Relaxed structures: P-31m CdAs2O6(10-10) on R-3m Cs2O(0001)

3 cells of CdAs2O6(10-10) on 5 of Cs2O(0001), with [1-21-3] along [10-10]; the film is strained by +4.7% and +0.7% in the plane and −1.4% along its normal. The learned potential PET-MAD placed the film on the substrate, for up to three pairs of terminations. DFT then relaxed up to 6 Å on each side of the interface, with the rest of the substrate held and the rest of the film rigid, and the same atoms of each slab alone.

The interface (30 As, 15 Cd, 30 Cs and 105 O atoms), relaxed in r2SCAN+rVV10:
180
Lattice="0 7.1961 0 -10.3866 -3.598 0 0 0 51.84" pbc="T T F"
Cs -10.381 -3.596 6.581
Cs -8.304 0.002 6.581
Cs -4.149 0.002 6.581
Cs -6.226 3.6 6.581
Cs -2.072 3.6 6.581
O -6.233 -1.184 8.131
O -8.311 2.414 8.131
O -4.156 2.414 8.131
O -0.001 2.414 8.131
O -2.079 6.012 8.131
Cs -8.302 -2.397 9.598
Cs -10.379 1.201 9.598
Cs -6.225 1.201 9.598
Cs -2.07 1.201 9.598
Cs -4.147 4.799 9.598
Cs -6.232 -1.199 12.913
Cs -8.309 2.399 12.913
Cs -4.155 2.399 12.913
Cs 0 2.399 12.913
Cs -2.077 5.997 12.913
O -8.309 -2.399 14.43
O -6.232 1.199 14.43
O -2.077 1.199 14.43
O -4.155 4.797 14.43
O 0 4.797 14.43
Cs -8.309 0 15.947
Cs -4.155 0 15.947
Cs 0 0 15.947
Cs -6.232 3.598 15.947
Cs -2.077 3.598 15.947
Cs -8.28 -2.384 19.145
Cs -10.37 1.209 19.165
Cs -6.21 1.158 19.16
Cs -2.087 1.231 19.161
Cs -4.107 4.787 19.173
O -10.37 -3.555 20.43
O -8.256 -0.004 20.539
O -4.123 -0.036 20.541
O -6.217 3.546 20.48
O -2.076 3.634 20.556
Cs -6.15 -1.329 22.212
Cs -10.375 -1.05 22.184
Cs -4.208 2.334 22.229
Cs -8.285 2.417 22.208
Cs -2.002 6.141 22.262
O -10.274 -3.101 24.335
O -6.746 0.811 24.333
O -3.357 4.3 24.367
O -4.076 0.327 25.196
O -7.563 3.882 25.203
O -0.647 3.863 25.197
As -9.192 -3.16 25.55
As -5.695 0.564 25.55
As -2.265 4.092 25.556
O -6.306 -0.646 26.735
O -9.304 -1.932 26.845
O -9.761 2.875 26.791
O -2.852 2.909 26.769
Cd -9.662 0.454 26.934
Cd -2.728 0.473 26.939
O -5.781 1.731 26.893
Cd -6.205 4.11 26.934
O -2.334 5.293 26.876
As -9.627 -3.149 28.276
As -6.157 0.467 28.267
O -1.048 0.846 28.345
O -7.965 0.864 28.33
As -2.702 4.055 28.271
O -4.51 4.459 28.337
O -0.901 3.659 28.449
O -4.359 0.068 28.451
O -7.824 3.666 28.451
O -6.283 -0.978 29.394
O -9.742 2.621 29.42
O -2.824 2.621 29.407
O -9.578 -1.758 29.458
O -6.11 1.834 29.471
O -2.651 5.432 29.465
As -4.464 -1.36 29.632
As -7.923 2.237 29.634
As -1.004 2.236 29.633
Cd -7.934 -1.375 31.01
O -4.156 -0.215 31.012
O -8.243 1.068 31.008
O -1.318 1.068 31.008
Cd -4.472 2.223 31.01
O -7.619 3.383 31.012
O -0.694 3.383 31.012
O -4.78 4.666 31.008
Cd -1.009 5.821 31.01
As -4.472 -1.374 32.397
As -7.934 2.224 32.397
As -1.01 2.224 32.397
O -9.58 -1.778 32.559
O -6.289 -0.964 32.558
O -6.118 1.82 32.559
O -9.751 2.634 32.558
O -2.827 2.634 32.558
O -2.656 5.418 32.559
O -4.383 0.02 33.594
O -8.021 0.842 33.606
O -1.096 0.842 33.606
O -7.846 3.618 33.594
O -0.921 3.618 33.594
O -4.558 4.44 33.606
As -9.664 -3.172 33.76
As -6.202 0.427 33.76
As -2.74 4.025 33.76
O -9.35 -2.015 35.148
O -6.511 -0.731 35.145
Cd -9.665 0.424 35.147
Cd -2.74 0.424 35.147
O -5.888 1.584 35.148
O -9.974 2.867 35.145
O -3.049 2.867 35.145
Cd -6.203 4.022 35.147
O -2.425 5.182 35.148
As -9.665 -3.173 36.534
As -6.203 0.425 36.534
As -2.741 4.023 36.534
O -4.387 0.021 36.696
O -8.02 0.835 36.695
O -1.096 0.835 36.695
O -7.849 3.619 36.696
O -0.925 3.619 36.696
O -4.558 4.433 36.695
O -9.577 -1.779 37.731
O -6.289 -0.957 37.743
O -6.114 1.819 37.731
O -9.752 2.641 37.743
O -2.827 2.641 37.743
O -2.652 5.417 37.731
As -4.471 -1.372 37.897
As -7.933 2.226 37.897
As -1.009 2.226 37.897
Cd -7.934 -1.375 39.284
O -4.156 -0.215 39.285
O -8.243 1.068 39.282
O -1.318 1.068 39.282
Cd -4.472 2.223 39.284
O -7.619 3.383 39.285
O -0.694 3.383 39.285
O -4.78 4.666 39.282
Cd -1.009 5.821 39.284
As -4.469 -1.373 40.676
As -7.931 2.225 40.676
As -1.007 2.225 40.676
O -9.586 -1.788 40.788
O -6.277 -0.957 40.791
O -6.124 1.81 40.788
O -9.74 2.641 40.791
O -2.815 2.641 40.791
O -2.662 5.409 40.788
O -4.381 0.035 41.873
O -8.014 0.822 41.883
O -1.09 0.822 41.883
O -7.844 3.633 41.873
O -0.919 3.633 41.873
O -4.552 4.42 41.883
As -9.658 -3.171 41.969
As -6.196 0.427 41.969
As -2.734 4.025 41.969
O -9.423 -1.952 43.357
O -6.415 -0.786 43.363
O -5.961 1.646 43.357
O -9.877 2.812 43.363
O -2.953 2.812 43.363
O -2.499 5.244 43.357
Cd -9.663 0.43 43.667
Cd -2.739 0.43 43.667
Cd -6.201 4.028 43.667
As -9.625 -3.168 44.67
As -6.163 0.43 44.67
As -2.7 4.028 44.67
O -4.62 0.276 45.246
O -8.082 3.874 45.246
O -1.158 3.874 45.246
O -7.673 0.58 45.311
O -0.749 0.58 45.311
O -4.211 4.178 45.311

The strained slab of P-31m CdAs2O6(10-10) alone (30 As, 15 Cd and 90 O atoms), relaxed in r2SCAN+rVV10:
135
Lattice="0 7.1961 0 -10.3866 -3.598 0 0 0 34.56" pbc="T T F"
O -6.981 0.707 6.887
O -0.058 0.706 6.885
O -3.521 4.304 6.885
O -4.164 0.276 7.66
O -7.626 3.874 7.661
O -0.703 3.875 7.659
As -9.245 -3.087 7.934
As -5.783 0.512 7.937
As -2.322 4.11 7.934
O -6.335 -0.68 9.231
O -9.795 2.92 9.231
O -2.874 2.92 9.23
O -9.28 -1.907 9.332
Cd -9.665 0.491 9.274
Cd -2.74 0.492 9.275
O -5.819 1.695 9.334
Cd -6.202 4.09 9.275
O -2.357 5.292 9.331
As -9.631 -3.138 10.656
As -6.169 0.46 10.655
As -2.706 4.059 10.654
O -7.992 0.856 10.753
O -1.067 0.853 10.755
O -4.529 4.452 10.755
O -4.364 0.064 10.863
O -7.826 3.662 10.863
O -0.902 3.66 10.862
O -6.287 -0.961 11.827
O -9.748 2.637 11.827
O -2.823 2.639 11.827
O -9.6 -1.783 11.886
O -6.138 1.816 11.883
O -2.677 5.413 11.885
As -4.479 -1.362 12.004
As -7.94 2.236 12.004
As -1.016 2.235 12.004
Cd -7.947 -1.376 13.392
O -4.169 -0.216 13.393
O -8.255 1.067 13.389
O -1.331 1.067 13.389
Cd -4.484 2.222 13.392
O -7.632 3.382 13.393
O -0.707 3.382 13.393
O -4.793 4.665 13.389
Cd -1.022 5.82 13.392
As -4.485 -1.375 14.778
As -7.947 2.223 14.778
As -1.023 2.223 14.778
O -9.593 -1.779 14.941
O -6.302 -0.965 14.939
O -6.131 1.819 14.941
O -9.764 2.633 14.939
O -2.84 2.633 14.939
O -2.669 5.417 14.941
O -4.396 0.019 15.975
O -8.034 0.841 15.988
O -1.109 0.841 15.988
O -7.858 3.617 15.975
O -0.934 3.617 15.975
O -4.571 4.439 15.988
As -9.677 -3.172 16.141
As -6.215 0.426 16.141
As -2.753 4.024 16.141
O -9.363 -2.015 17.53
O -6.524 -0.732 17.526
Cd -9.678 0.423 17.529
Cd -2.753 0.423 17.529
O -5.9 1.583 17.53
O -9.987 2.866 17.526
O -3.062 2.866 17.526
Cd -6.216 4.021 17.529
O -2.438 5.181 17.53
As -9.678 -3.174 18.915
As -6.216 0.424 18.915
As -2.754 4.022 18.915
O -4.4 0.02 19.078
O -8.033 0.834 19.076
O -1.109 0.834 19.076
O -7.862 3.618 19.078
O -0.938 3.618 19.078
O -4.571 4.432 19.076
O -9.589 -1.78 20.112
O -6.302 -0.958 20.125
O -6.127 1.818 20.112
O -9.765 2.64 20.125
O -2.84 2.64 20.125
O -2.665 5.416 20.112
As -4.484 -1.373 20.278
As -7.946 2.225 20.278
As -1.022 2.225 20.278
Cd -7.947 -1.376 21.666
O -4.169 -0.216 21.667
O -8.255 1.067 21.663
O -1.331 1.067 21.663
Cd -4.484 2.222 21.666
O -7.632 3.382 21.667
O -0.707 3.382 21.667
O -4.793 4.665 21.663
Cd -1.022 5.82 21.666
As -4.482 -1.374 23.058
As -7.944 2.224 23.058
As -1.02 2.224 23.058
O -9.599 -1.789 23.169
O -6.29 -0.958 23.172
O -6.137 1.81 23.169
O -9.753 2.64 23.172
O -2.828 2.64 23.172
O -2.675 5.408 23.169
O -4.394 0.034 24.254
O -8.027 0.821 24.265
O -1.103 0.821 24.265
O -7.857 3.632 24.254
O -0.932 3.632 24.254
O -4.565 4.419 24.265
As -9.671 -3.172 24.35
As -6.209 0.426 24.35
As -2.747 4.024 24.35
O -9.436 -1.953 25.738
O -6.428 -0.786 25.744
O -5.974 1.645 25.738
O -9.89 2.811 25.744
O -2.966 2.812 25.744
O -2.512 5.244 25.738
Cd -9.676 0.429 26.049
Cd -2.752 0.429 26.049
Cd -6.214 4.027 26.049
As -9.638 -3.169 27.051
As -6.176 0.429 27.051
As -2.713 4.027 27.051
O -4.633 0.275 27.627
O -8.095 3.873 27.627
O -1.171 3.873 27.627
O -7.686 0.579 27.692
O -0.762 0.579 27.692
O -4.224 4.177 27.692
